Relaxed structures from a DFT study of these cases:
- bis(diethylamino)silane adsorbed on a full inhibitor layer of (dimethylamino)trimethylsilane (bound by SiMe3(NMe2) → SiC5H14N* + ½ H2; 2.0 per nm²) on bare Mo(110)
- the reaction SiH2(NEt2)2 → SiH(NEt2)2* + H* (SiH2(NEt2)2 = bis(diethylamino)silane) at a full inhibitor layer of (dimethylamino)trimethylsilane (bound by SiMe3(NMe2) → SiC5H14N* + ½ H2; 2.0 per nm²) on bare Mo(110)
- the reaction SiH2(NEt2)2 → C8H21N2Si* + H* (by C-H scission; SiH2(NEt2)2 = bis(diethylamino)silane) at a full inhibitor layer of (dimethylamino)trimethylsilane (bound by SiMe3(NMe2) → SiC5H14N* + ½ H2; 2.0 per nm²) on bare Mo(110)
- the reaction [C5H14NSi]* + SiH2(NEt2)2 → NEt2* + [C5H14NSi]SiH2(NEt2)* (SiH2(NEt2)2 = bis(diethylamino)silane) at a full inhibitor layer of (dimethylamino)trimethylsilane (bound by SiMe3(NMe2) → SiC5H14N* + ½ H2; 2.0 per nm²) on bare Mo(110)
- bis(diethylamino)silane adsorbed on a full inhibitor layer of (dimethylamino)trimethylsilane (bound by SiMe3(NMe2) → SiC5H14N* + ½ H2; 2.0 per nm²), less one molecule per cell, on bare Mo(110)
- the reaction SiH2(NEt2)2 → SiH(NEt2)2* + H* (SiH2(NEt2)2 = bis(diethylamino)silane) at a full inhibitor layer of (dimethylamino)trimethylsilane (bound by SiMe3(NMe2) → SiC5H14N* + ½ H2; 2.0 per nm²), less one molecule per cell, on bare Mo(110)

They can include metastable forms and reference structures, such as a clean host or a free molecule. Learned potentials proposed many of the starting structures, and made any amorphous part.

A slab (C23H64Mo88N5Si4), relaxed in r2SCAN+rVV10 with the first 44 atoms held:
184
Lattice="12.9631 0 0 -6.1003 11.8623 0 0 0 30" pbc="T T F"
Mo 6.482 0 6
Mo 9.15 0.539 6
Mo 11.819 1.078 6
Mo 1.525 1.618 6
Mo 4.194 2.157 6
Mo 6.863 2.696 6
Mo 9.532 3.235 6
Mo -0.762 3.774 6
Mo 1.906 4.314 6
Mo 4.575 4.853 6
Mo 7.244 5.392 6
Mo -3.05 5.931 6
Mo -0.381 6.47 6
Mo 2.288 7.01 6
Mo 4.957 7.549 6
Mo 7.625 8.088 6
Mo -2.669 8.627 6
Mo 0 9.166 6
Mo 2.669 9.706 6
Mo 5.338 10.245 6
Mo -4.957 10.784 6
Mo -2.288 11.323 6
Mo 0 0 8.223
Mo 2.669 0.539 8.223
Mo 5.338 1.078 8.223
Mo 8.007 1.618 8.223
Mo 10.676 2.157 8.223
Mo 0.381 2.696 8.223
Mo 3.05 3.235 8.223
Mo 5.719 3.774 8.223
Mo 8.388 4.314 8.223
Mo -1.906 4.853 8.223
Mo 0.763 5.392 8.223
Mo 3.431 5.931 8.223
Mo 6.1 6.47 8.223
Mo 8.769 7.01 8.223
Mo -1.525 7.549 8.223
Mo 1.144 8.088 8.223
Mo 3.813 8.627 8.223
Mo 6.482 9.166 8.223
Mo -3.813 9.706 8.223
Mo -1.144 10.245 8.223
Mo 1.525 10.784 8.223
Mo 4.194 11.323 8.223
Mo 11.818 1.082 10.449
Mo -0.757 3.759 10.432
Mo 4.57 4.839 10.445
Mo 4.959 7.545 10.446
Mo 7.609 8.105 10.435
Mo 6.475 0.001 10.456
Mo 9.146 0.53 10.463
Mo 1.531 1.621 10.465
Mo 4.191 2.132 10.463
Mo 6.879 2.705 10.475
Mo 9.541 3.245 10.466
Mo 1.894 4.306 10.46
Mo 7.243 5.395 10.468
Mo 9.907 5.917 10.47
Mo -0.386 6.458 10.481
Mo 2.294 7.025 10.457
Mo -2.672 8.622 10.468
Mo 0.003 9.177 10.462
Mo 2.672 9.714 10.469
Mo 5.334 10.228 10.462
Mo -4.946 10.798 10.471
Mo -2.283 11.318 10.452
Mo 12.941 0.024 12.574
Mo 5.335 1.065 12.597
Mo 8.009 1.635 12.565
Mo 10.704 2.222 12.574
Mo 0.387 2.687 12.648
Mo 3.024 3.284 12.61
Mo 5.685 3.77 12.581
Mo -1.971 4.901 12.638
Mo 0.778 5.416 12.591
Mo 3.451 5.943 12.568
Mo 6.124 6.437 12.553
Mo 8.754 6.996 12.577
Mo -1.481 7.578 12.642
Mo 1.153 8.089 12.592
Mo 6.491 9.171 12.577
Mo -3.799 9.716 12.581
Mo -1.113 10.22 12.576
Mo 4.178 11.39 12.596
Mo 2.662 0.522 12.702
Mo 3.816 8.575 12.695
Mo 1.574 10.743 12.687
Mo 8.342 4.244 12.773
C -2.659 6.446 14.326
C 1.512 3.233 14.537
H -3.621 7.091 14.468
H 2.617 3.497 14.63
C 2.803 11.244 14.58
H 3.864 11.654 14.629
H -1.911 7.153 14.786
H 6.127 8.282 14.876
H 1.062 4.117 15.023
H 8.352 0.196 15.076
H 12.465 0.245 15.128
H 4.82 0.358 15.094
N 2.717 0.586 15.11
N 4.036 8.574 15.081
H 5.628 9.98 15.123
N 8.423 4.28 15.195
H 4.269 2.037 15.3
H 9.411 2.405 15.348
H 6.315 4.266 15.33
H 4.517 6.525 15.254
H -2.798 10.432 15.325
H -4.553 10.683 15.305
H 7.637 2.339 15.409
H 7.041 5.876 15.408
H 2.793 6.885 15.411
H 0.93 8.202 15.382
C 5.425 8.947 15.416
H -1.362 3.481 15.477
C 4.06 1 15.572
Si 1.457 1.765 15.686
C 8.519 2.905 15.731
C 7.159 4.841 15.73
Si 9.879 5.26 15.694
C 3.792 7.238 15.668
Si 2.862 9.798 15.732
C -3.606 11.092 15.662
C -0.124 0.81 15.99
H 0.434 9.756 16.004
C 1.217 8.996 16.081
H 12.04 1.496 16.278
C -1.67 4.184 16.253
H -0.817 4.843 16.449
H 5.631 8.833 16.489
H 4.152 0.875 16.658
H 0.038 0.115 16.821
H 8.544 2.909 16.832
H 7.134 4.789 16.827
H 3.907 7.258 16.763
H -3.6 11.104 16.764
H 6.422 0.121 17.016
H 8.585 7.003 16.961
H 1.198 8.587 17.094
H -1.538 9.053 17.149
H 11.063 3.646 17.178
C 9.366 6.274 17.191
H 4.458 10.95 17.287
C 1.949 2.365 17.403
H 2.866 2.959 17.394
C 3.564 10.33 17.399
H -2.726 6.834 17.537
H -0.396 7.084 17.604
H 1.145 3.01 17.774
H 2.821 10.924 17.933
C 6.585 0.504 18.026
H 9.023 5.658 18.027
H 3.818 9.48 18.041
H 7.627 0.823 18.105
H 2.072 1.552 18.122
H 5.964 1.393 18.155
H 1.48 5.726 18.419
Si -1.724 9.323 18.6
C -0.316 6.898 18.679
H 1.787 7.42 18.845
H -0.938 6.013 18.89
H -3.179 9.317 18.936
H 0.78 10.412 18.888
C 1.131 6.565 19.027
N -1.227 10.887 19.114
C 0.17 11.303 19.074
H 4.128 0.981 19.266
N -0.851 8.06 19.374
H -3.166 11.572 19.401
C -2.151 11.851 19.697
H 1.234 6.28 20.076
H 0.478 11.671 20.062
C -0.939 7.94 20.829
H -0.963 6.874 21.086
C 4.019 0.072 21.219
H -1.9 8.351 21.167
H 1.163 8.268 21.289
H 0.156 9.713 21.395
H 5.017 0.351 21.561
H 3.318 0.819 21.597
C 0.183 8.64 21.59
H -2.334 10.969 21.664
H 0.072 8.489 22.667

A slab (C23H64Mo88N5Si4), relaxed in r2SCAN+rVV10 with the first 44 atoms held:
184
Lattice="12.9631 0 0 -6.1003 11.8623 0 0 0 30" pbc="T T F"
Mo 6.482 0 6
Mo 9.15 0.539 6
Mo 11.819 1.078 6
Mo 1.525 1.618 6
Mo 4.194 2.157 6
Mo 6.863 2.696 6
Mo 9.532 3.235 6
Mo -0.762 3.774 6
Mo 1.906 4.314 6
Mo 4.575 4.853 6
Mo 7.244 5.392 6
Mo -3.05 5.931 6
Mo -0.381 6.47 6
Mo 2.288 7.01 6
Mo 4.957 7.549 6
Mo 7.625 8.088 6
Mo -2.669 8.627 6
Mo 0 9.166 6
Mo 2.669 9.706 6
Mo 5.338 10.245 6
Mo -4.957 10.784 6
Mo -2.288 11.323 6
Mo 0 0 8.223
Mo 2.669 0.539 8.223
Mo 5.338 1.078 8.223
Mo 8.007 1.618 8.223
Mo 10.676 2.157 8.223
Mo 0.381 2.696 8.223
Mo 3.05 3.235 8.223
Mo 5.719 3.774 8.223
Mo 8.388 4.314 8.223
Mo -1.906 4.853 8.223
Mo 0.763 5.392 8.223
Mo 3.431 5.931 8.223
Mo 6.1 6.47 8.223
Mo 8.769 7.01 8.223
Mo -1.525 7.549 8.223
Mo 1.144 8.088 8.223
Mo 3.813 8.627 8.223
Mo 6.482 9.166 8.223
Mo -3.813 9.706 8.223
Mo -1.144 10.245 8.223
Mo 1.525 10.784 8.223
Mo 4.194 11.323 8.223
Mo 11.818 1.08 10.449
Mo -0.757 3.759 10.429
Mo 4.57 4.839 10.447
Mo 4.958 7.546 10.444
Mo 7.609 8.104 10.435
Mo 6.474 0 10.456
Mo 9.144 0.531 10.463
Mo 1.532 1.622 10.465
Mo 4.191 2.132 10.461
Mo 6.878 2.705 10.472
Mo 9.541 3.245 10.462
Mo 1.894 4.308 10.46
Mo 7.243 5.397 10.466
Mo 9.908 5.916 10.469
Mo -0.386 6.458 10.48
Mo 2.295 7.026 10.457
Mo -2.672 8.621 10.469
Mo 0.003 9.178 10.462
Mo 2.672 9.714 10.469
Mo 5.334 10.226 10.462
Mo -4.944 10.8 10.471
Mo -2.283 11.318 10.452
Mo 12.947 0.025 12.577
Mo 5.335 1.065 12.595
Mo 8.01 1.637 12.56
Mo 10.705 2.222 12.573
Mo 0.387 2.684 12.649
Mo 3.023 3.283 12.608
Mo 5.683 3.775 12.577
Mo -1.974 4.898 12.635
Mo 0.778 5.41 12.589
Mo 3.456 5.946 12.569
Mo 6.129 6.44 12.555
Mo 8.753 6.993 12.577
Mo -1.479 7.578 12.641
Mo 1.155 8.091 12.59
Mo 6.492 9.168 12.574
Mo -3.797 9.713 12.579
Mo -1.116 10.221 12.578
Mo 4.171 11.386 12.599
Mo 2.663 0.524 12.706
Mo 3.822 8.577 12.698
Mo 1.572 10.742 12.691
Mo 8.344 4.243 12.768
C -2.662 6.434 14.332
C 1.503 3.246 14.535
H -3.614 7.088 14.475
H 2.615 3.487 14.633
C 2.802 11.252 14.584
H 3.861 11.665 14.639
H -1.902 7.125 14.793
H 6.111 8.251 14.907
H 1.068 4.132 15.03
H 12.537 0.128 15.083
H 8.346 0.204 15.072
H 4.823 0.413 15.12
N 2.717 0.606 15.114
N 4.023 8.57 15.086
N 8.402 4.271 15.18
H 5.635 9.952 15.157
H 4.243 2.083 15.308
H 9.368 2.386 15.335
H 6.293 4.284 15.301
H 4.48 6.515 15.257
H 0.896 8.253 15.345
H -4.522 10.682 15.309
H 7.593 2.338 15.389
H -1.392 3.441 15.447
H 7.039 5.885 15.388
H 2.755 6.892 15.377
C 5.412 8.921 15.443
H -2.763 10.466 15.35
C 4.048 1.046 15.586
Si 1.428 1.763 15.667
C 8.48 2.894 15.716
C 7.142 4.846 15.708
Si 9.866 5.235 15.686
C 3.752 7.233 15.658
Si 2.856 9.804 15.732
C -3.587 11.112 15.673
C -0.138 0.768 15.926
H 11.979 1.431 16.113
C 1.209 9.006 16.076
H 0.435 9.778 16.059
C -1.692 4.139 16.23
H -0.832 4.788 16.428
H 5.599 8.799 16.519
H 4.13 0.929 16.674
H -0.004 0.13 16.807
H 8.501 2.896 16.817
H 7.109 4.793 16.805
H 3.842 7.244 16.756
H -3.595 11.135 16.775
H 6.423 0.106 17.018
H 8.578 6.963 16.978
H 1.211 8.546 17.068
H -1.561 8.979 17.09
H 11.039 3.596 17.151
C 9.353 6.225 17.198
H 4.47 10.9 17.319
C 1.862 2.355 17.404
H 2.755 2.985 17.425
C 3.546 10.323 17.409
H -0.38 7.027 17.513
H -2.739 6.771 17.564
H 1.025 2.96 17.769
H 2.816 10.954 17.918
C 6.566 0.457 18.043
H 8.999 5.592 18.017
H 7.602 0.786 18.149
H 2.002 1.534 18.112
H 3.742 9.467 18.063
H 5.933 1.334 18.191
H 1.506 5.68 18.283
Si -1.731 9.236 18.544
C -0.301 6.823 18.585
H -0.919 5.931 18.778
H 1.797 7.354 18.791
H 0.765 10.337 18.84
C 1.147 6.487 18.928
H -3.182 9.214 18.893
N -1.246 10.798 19.07
C 0.15 11.218 19.052
H 4.087 0.883 19.244
N -0.841 7.971 19.298
H -3.191 11.461 19.367
C -2.179 11.746 19.664
H 1.246 6.151 19.962
H 0.452 11.556 20.053
C -0.941 7.826 20.749
H -0.976 6.756 20.991
H -1.901 8.239 21.086
H 1.158 8.122 21.236
C -2.107 11.813 21.186
H 0.169 9.579 21.35
H 4.987 0.238 21.533
C 0.18 8.503 21.53
H 3.283 0.686 21.572
H -2.349 10.841 21.622
H 0.054 8.338 22.604

A slab (C15H42Mo88N3Si3), relaxed in r2SCAN+rVV10 with the first 44 atoms held:
151
Lattice="12.9631 0 0 -6.1003 11.8623 0 0 0 25" pbc="T T F"
Mo 6.482 0 6
Mo 9.15 0.539 6
Mo 11.819 1.078 6
Mo 1.525 1.618 6
Mo 4.194 2.157 6
Mo 6.863 2.696 6
Mo 9.532 3.235 6
Mo -0.762 3.774 6
Mo 1.906 4.314 6
Mo 4.575 4.853 6
Mo 7.244 5.392 6
Mo -3.05 5.931 6
Mo -0.381 6.47 6
Mo 2.288 7.01 6
Mo 4.957 7.549 6
Mo 7.625 8.088 6
Mo -2.669 8.627 6
Mo 0 9.166 6
Mo 2.669 9.706 6
Mo 5.338 10.245 6
Mo -4.957 10.784 6
Mo -2.288 11.323 6
Mo 0 0 8.223
Mo 2.669 0.539 8.223
Mo 5.338 1.078 8.223
Mo 8.007 1.618 8.223
Mo 10.676 2.157 8.223
Mo 0.381 2.696 8.223
Mo 3.05 3.235 8.223
Mo 5.719 3.774 8.223
Mo 8.388 4.314 8.223
Mo -1.906 4.853 8.223
Mo 0.763 5.392 8.223
Mo 3.431 5.931 8.223
Mo 6.1 6.47 8.223
Mo 8.769 7.01 8.223
Mo -1.525 7.549 8.223
Mo 1.144 8.088 8.223
Mo 3.813 8.627 8.223
Mo 6.482 9.166 8.223
Mo -3.813 9.706 8.223
Mo -1.144 10.245 8.223
Mo 1.525 10.784 8.223
Mo 4.194 11.323 8.223
Mo 9.134 0.539 10.447
Mo 9.555 3.234 10.437
Mo -0.393 6.48 10.443
Mo 7.629 8.093 10.449
Mo 11.837 1.096 10.456
Mo 1.535 1.625 10.467
Mo 4.222 2.163 10.459
Mo 6.856 2.685 10.451
Mo -0.74 3.791 10.472
Mo 1.902 4.303 10.457
Mo 4.569 4.838 10.453
Mo 7.229 5.384 10.458
Mo 9.909 5.934 10.458
Mo 2.298 7.007 10.468
Mo 4.976 7.552 10.452
Mo -2.687 8.631 10.47
Mo -0.002 9.171 10.465
Mo 2.668 9.699 10.466
Mo 5.334 10.235 10.472
Mo -4.977 10.771 10.478
Mo -2.296 11.321 10.456
Mo 0.368 11.85 10.462
Mo 8.363 4.29 12.523
Mo 6.067 6.51 12.538
Mo 4.202 11.412 12.535
Mo 0.043 0.04 12.619
Mo 2.697 0.521 12.582
Mo 5.35 1.068 12.577
Mo 8.015 1.617 12.572
Mo 10.696 2.172 12.561
Mo 3.05 3.265 12.607
Mo -1.944 4.87 12.647
Mo 0.772 5.369 12.631
Mo 3.45 6.005 12.571
Mo 8.801 6.982 12.646
Mo -1.5 7.555 12.588
Mo 1.107 8.032 12.611
Mo -3.798 9.671 12.58
Mo -1.129 10.22 12.623
Mo 1.504 10.722 12.641
Mo 0.393 2.696 12.703
Mo 3.77 8.7 12.651
Mo 6.433 9.169 12.736
Mo 5.747 3.753 12.755
C 1.429 3.773 14.404
C 9.06 5.159 14.433
C 3.373 10.267 14.357
H 1.331 4.916 14.544
H 3.723 11.353 14.488
H 2.567 3.66 14.553
H 10.094 4.961 14.812
H 8.836 6.21 14.764
H 2.337 10.329 14.781
H 6.037 11.748 14.784
H -5.239 11.099 14.892
H 8.158 1.541 15.019
N 6.227 3.943 15.118
H 5.951 6.039 15.148
N 6.208 9.637 15.114
C 6.702 11.02 15.291
H 2.704 1.348 15.376
H 6.012 1.843 15.41
H 4.478 5.085 15.352
H 3.92 7.142 15.442
H 9.704 2.213 15.527
Si 8.009 4.031 15.532
H 4.538 2.787 15.602
C 5.534 5.141 15.62
H 8.114 8.884 15.613
C 8.627 2.268 15.702
Si 4.472 9.552 15.683
C 5.61 2.779 15.799
H 6.8 7.726 15.809
C 7.077 8.769 15.94
H -1.561 3.322 15.977
H -0.977 4.983 16.079
Si 0.898 3.423 16.184
C 3.951 7.864 16.255
H 6.732 11.325 16.339
C 2.372 1.141 16.401
H 2.316 0.051 16.511
C -0.852 3.975 16.486
N 1.073 1.747 16.641
H 2.926 7.972 16.626
H 8.426 1.9 16.715
H 5.619 5.24 16.711
H 5.769 2.824 16.888
H 2.005 5.524 16.953
H 7.009 9.035 17.006
H 4.512 11.714 16.971
H 3.15 1.498 17.097
H 4.563 7.481 17.075
H 3.06 4.139 17.218
C 4.349 10.659 17.201
C 2.022 4.477 17.268
C 8.111 4.767 17.263
H 7.877 5.834 17.282
H -1.09 4.01 17.552
H 9.146 4.659 17.599
H 3.338 10.564 17.608
C 0.587 1.41 17.97
H 7.473 4.263 17.993
H 5.046 10.374 17.995
H 0.555 0.321 18.094
H -0.422 1.792 18.122
H 1.716 4.442 18.317
H 1.231 1.8 18.776

A slab (C23H64Mo88N5Si4), relaxed in r2SCAN+rVV10 with the first 44 atoms held:
184
Lattice="12.9631 0 0 -6.1003 11.8623 0 0 0 30" pbc="T T F"
Mo 6.482 0 6
Mo 9.15 0.539 6
Mo 11.819 1.078 6
Mo 1.525 1.618 6
Mo 4.194 2.157 6
Mo 6.863 2.696 6
Mo 9.532 3.235 6
Mo -0.762 3.774 6
Mo 1.906 4.314 6
Mo 4.575 4.853 6
Mo 7.244 5.392 6
Mo -3.05 5.931 6
Mo -0.381 6.47 6
Mo 2.288 7.01 6
Mo 4.957 7.549 6
Mo 7.625 8.088 6
Mo -2.669 8.627 6
Mo 0 9.166 6
Mo 2.669 9.706 6
Mo 5.338 10.245 6
Mo -4.957 10.784 6
Mo -2.288 11.323 6
Mo 0 0 8.223
Mo 2.669 0.539 8.223
Mo 5.338 1.078 8.223
Mo 8.007 1.618 8.223
Mo 10.676 2.157 8.223
Mo 0.381 2.696 8.223
Mo 3.05 3.235 8.223
Mo 5.719 3.774 8.223
Mo 8.388 4.314 8.223
Mo -1.906 4.853 8.223
Mo 0.763 5.392 8.223
Mo 3.431 5.931 8.223
Mo 6.1 6.47 8.223
Mo 8.769 7.01 8.223
Mo -1.525 7.549 8.223
Mo 1.144 8.088 8.223
Mo 3.813 8.627 8.223
Mo 6.482 9.166 8.223
Mo -3.813 9.706 8.223
Mo -1.144 10.245 8.223
Mo 1.525 10.784 8.223
Mo 4.194 11.323 8.223
Mo 11.82 1.086 10.436
Mo 4.199 2.135 10.444
Mo -0.739 3.765 10.422
Mo 4.583 4.849 10.444
Mo 4.981 7.55 10.438
Mo 7.614 8.111 10.428
Mo -2.303 11.328 10.446
Mo 9.133 0.536 10.457
Mo 1.54 1.613 10.465
Mo 6.882 2.712 10.457
Mo 9.533 3.246 10.467
Mo 1.896 4.311 10.455
Mo 7.266 5.395 10.473
Mo 9.911 5.93 10.458
Mo -0.384 6.481 10.475
Mo 2.302 6.998 10.451
Mo -2.664 8.637 10.492
Mo -0.014 9.154 10.471
Mo 2.651 9.696 10.471
Mo 5.322 10.243 10.459
Mo -4.953 10.783 10.488
Mo 0.357 11.855 10.467
Mo 5.363 1.087 12.541
Mo 3.049 3.296 12.544
Mo 0.003 0.015 12.58
Mo 8.023 1.605 12.576
Mo 10.703 2.156 12.569
Mo 0.378 2.654 12.625
Mo 5.685 3.799 12.557
Mo -1.953 4.845 12.578
Mo 0.783 5.363 12.605
Mo 3.441 6.017 12.574
Mo 6.077 6.499 12.552
Mo 8.795 6.962 12.58
Mo 3.746 8.684 12.591
Mo -3.851 9.669 12.584
Mo 4.248 11.4 12.591
Mo -1.518 7.582 12.718
Mo 1.077 8.019 12.717
Mo 6.455 9.179 12.709
Mo 1.535 10.731 12.654
Mo 2.646 0.554 12.758
Mo 8.387 4.298 12.807
Mo -1.069 10.194 12.75
H -1.784 11.736 13.638
C 3.347 10.18 14.315
C 1.47 3.551 14.37
C 9.574 5.529 14.356
H 2.602 3.731 14.452
H -2.246 5.519 14.46
H 9.344 6.624 14.537
H 0.938 7.974 14.59
H 3.849 11.181 14.559
H 7.199 1.525 14.688
H 2.321 10.305 14.743
H 5.713 3.431 14.775
H 1.136 4.522 14.772
H 5.509 6.701 14.753
Si -0.251 9.074 14.894
N 5.962 8.743 15.048
H 8.947 1.732 15.07
N 7.782 3.5 15.123
H 7.243 7.081 15.068
H 4.878 1.243 15.24
H -2.951 9.296 15.23
N 2.769 1.157 15.255
C 7.939 2.067 15.325
H 4.067 2.809 15.253
H -0.363 5.306 15.282
C 6.214 7.33 15.334
H 12.359 0.795 15.381
H 3.469 6.814 15.441
H 7.964 9.219 15.356
H 10.905 2.932 15.528
C 6.424 3.874 15.496
H 6.296 4.949 15.502
C 4.026 1.8 15.649
N -1.477 7.883 15.562
Si 4.273 9.185 15.592
H 6.85 10.571 15.57
H -4.211 11.151 15.618
H 0.385 11.664 15.595
Si 1.425 2.262 15.726
H -2.453 11.196 15.749
Si 9.06 4.524 15.818
C 6.995 9.512 15.757
H -3.544 7.769 15.857
H 0.835 6.381 15.999
C -2.743 8.511 15.961
C -3.372 11.742 15.966
C -0.047 1.233 16.213
C -0.107 5.865 16.184
C 3.421 7.625 16.172
H 2.367 7.865 16.299
H 7.714 1.767 16.356
C 10.42 3.401 16.389
H 6.045 7.083 16.393
N 0.465 9.776 16.388
H 6.144 3.469 16.481
C -1.238 6.794 16.514
H -2.163 6.208 16.558
C 0.655 11.204 16.55
H 4.127 1.837 16.739
H 1.719 11.444 16.712
H -0.733 1.846 16.794
H 6.978 9.321 16.84
H 5.145 11.193 16.766
H 0.308 0.443 16.881
H -1.782 3.96 16.937
H 0.05 5.16 17.001
C 4.513 10.351 17.047
H 2.657 0.022 17.056
H 10.04 2.618 17.051
H 3.817 7.274 17.13
H 7.867 6.326 17.161
H 2.664 3.846 17.269
H 3.545 10.764 17.33
C 1.916 3.056 17.371
C 8.396 5.394 17.351
H 0.643 7.966 17.396
C -2.845 9.059 17.384
H -1.115 7.181 17.529
H -3.825 9.519 17.519
H -1.222 11.716 17.525
C 0.567 9.022 17.641
H -2.089 9.814 17.585
H 6.147 1.057 17.722
C -0.153 11.845 17.679
H 1.033 3.494 17.842
H 7.716 4.729 17.893
H 4.946 9.879 17.934
H 9.226 5.621 18.023
H 2.304 2.311 18.073
H -2.758 8.273 18.136
H 2.683 8.991 18.182
H -0.353 9.129 18.232
C 1.732 9.331 18.579
H 0.095 11.431 18.656
H 1.83 10.389 18.82
H 1.557 8.799 19.518

A slab (C23H64Mo88N5Si4), relaxed in r2SCAN+rVV10 with the first 44 atoms held:
184
Lattice="12.9631 0 0 -6.1003 11.8623 0 0 0 30" pbc="T T F"
Mo 6.482 0 6
Mo 9.15 0.539 6
Mo 11.819 1.078 6
Mo 1.525 1.618 6
Mo 4.194 2.157 6
Mo 6.863 2.696 6
Mo 9.532 3.235 6
Mo -0.762 3.774 6
Mo 1.906 4.314 6
Mo 4.575 4.853 6
Mo 7.244 5.392 6
Mo -3.05 5.931 6
Mo -0.381 6.47 6
Mo 2.288 7.01 6
Mo 4.957 7.549 6
Mo 7.625 8.088 6
Mo -2.669 8.627 6
Mo 0 9.166 6
Mo 2.669 9.706 6
Mo 5.338 10.245 6
Mo -4.957 10.784 6
Mo -2.288 11.323 6
Mo 0 0 8.223
Mo 2.669 0.539 8.223
Mo 5.338 1.078 8.223
Mo 8.007 1.618 8.223
Mo 10.676 2.157 8.223
Mo 0.381 2.696 8.223
Mo 3.05 3.235 8.223
Mo 5.719 3.774 8.223
Mo 8.388 4.314 8.223
Mo -1.906 4.853 8.223
Mo 0.763 5.392 8.223
Mo 3.431 5.931 8.223
Mo 6.1 6.47 8.223
Mo 8.769 7.01 8.223
Mo -1.525 7.549 8.223
Mo 1.144 8.088 8.223
Mo 3.813 8.627 8.223
Mo 6.482 9.166 8.223
Mo -3.813 9.706 8.223
Mo -1.144 10.245 8.223
Mo 1.525 10.784 8.223
Mo 4.194 11.323 8.223
Mo 9.133 0.539 10.441
Mo 11.842 1.088 10.446
Mo 6.861 2.688 10.436
Mo 9.553 3.23 10.427
Mo 7.23 5.383 10.447
Mo 7.624 8.09 10.441
Mo -2.31 11.338 10.428
Mo 1.532 1.622 10.461
Mo 4.222 2.173 10.462
Mo -0.746 3.784 10.466
Mo 1.894 4.306 10.468
Mo 4.569 4.842 10.451
Mo -3.036 5.942 10.469
Mo -0.385 6.482 10.479
Mo 2.31 6.999 10.461
Mo 4.974 7.56 10.451
Mo -2.674 8.634 10.5
Mo -0.009 9.15 10.469
Mo 2.652 9.693 10.478
Mo 5.326 10.23 10.468
Mo -4.975 10.755 10.486
Mo 0.363 11.858 10.462
Mo 8.352 4.282 12.521
Mo 6.068 6.51 12.529
Mo 4.221 11.427 12.539
Mo 0.04 0.022 12.6
Mo 2.692 0.501 12.571
Mo 5.391 1.107 12.576
Mo 8.024 1.623 12.576
Mo 10.699 2.163 12.56
Mo 3.059 3.275 12.597
Mo -1.951 4.855 12.623
Mo 0.785 5.341 12.619
Mo 3.443 6.002 12.564
Mo 8.758 6.95 12.629
Mo -3.847 9.632 12.578
Mo 0.404 2.651 12.68
Mo 5.736 3.757 12.748
Mo 1.084 8.031 12.689
Mo 3.765 8.716 12.652
Mo -1.072 10.249 12.683
Mo 1.538 10.777 12.662
Mo -1.572 7.556 12.762
Mo 6.407 9.146 12.762
H -1.776 11.772 13.667
C 3.351 10.342 14.329
C 9.017 5.131 14.431
C 1.444 3.569 14.457
H 3.758 11.407 14.485
H 2.578 3.477 14.592
H 1.317 4.674 14.649
H 0.947 7.958 14.553
H 8.805 6.19 14.74
H 2.312 10.439 14.742
H 10.052 4.915 14.793
Si -0.201 9.122 14.755
H -2.727 9.781 14.947
H 6.289 11.584 14.91
H 2.934 1.268 14.981
H 5.896 6.086 15.03
H -3.685 8.315 15.045
H 8.072 1.566 15.067
N 6.169 4.003 15.098
H -0.626 5.347 15.103
H -5.137 10.694 15.095
N -1.621 8.018 15.191
N 6.093 9.476 15.193
H 4.419 5.143 15.287
H 5.89 1.923 15.432
H 3.903 7.182 15.357
C 6.791 10.755 15.439
Si 7.941 4.054 15.543
C 5.478 5.216 15.548
C -2.826 8.831 15.497
H 4.446 2.923 15.58
H 0.297 11.696 15.613
H 9.598 2.228 15.652
H -1.475 3.408 15.712
H 7.719 8.246 15.749
Si 4.344 9.574 15.686
C 8.515 2.29 15.767
C 5.512 2.879 15.793
H 0.504 6.416 15.913
C 2.767 0.892 16
C -0.472 5.94 16.011
H -3.238 11.664 15.969
H 6.142 7.556 16.077
C 6.714 8.473 16.083
Si 0.925 2.92 16.158
H -2.543 6.41 16.162
C -1.58 6.932 16.187
C 3.69 7.894 16.155
H 2.603 7.977 16.204
H 11.746 1.772 16.291
N 0.401 9.754 16.306
C -0.926 2.814 16.443
N 1.469 1.291 16.478
H 6.792 11.018 16.5
H 3.587 1.271 16.627
H 5.563 5.366 16.635
C 0.517 11.185 16.557
H 8.261 1.941 16.776
H 1.555 11.45 16.806
H 5.655 2.948 16.883
H -0.451 5.281 16.877
H 4.692 11.729 16.879
C -3.117 9.137 16.961
H -3.936 9.854 17.008
H 1.911 5.053 17.124
H 4.065 7.509 17.107
H 6.762 8.843 17.119
H -1.508 7.36 17.189
H 0.553 7.888 17.212
C 4.342 10.736 17.168
C 8.034 4.829 17.262
H 7.826 5.902 17.255
H -1.235 3.118 17.447
C 1.821 4.009 17.426
H -1.443 11.542 17.41
H -3.429 8.256 17.526
C 0.456 8.929 17.515
H -2.258 9.584 17.46
H 2.839 3.621 17.551
H 9.06 4.7 17.621
H 3.333 10.856 17.556
C -0.398 11.714 17.656
H 5.85 0.927 17.78
C 1.275 0.875 17.858
H 7.373 4.357 17.994
H 4.971 10.382 17.991
H -4.716 11.651 17.952
H -0.489 8.996 18.073
H 2.555 8.975 18.123
H 0.273 1.138 18.206
H 1.347 3.984 18.412
H 2.007 1.33 18.547
C 1.572 9.21 18.519
H -0.203 11.249 18.623
H 1.584 10.244 18.864
H 1.406 8.577 19.394
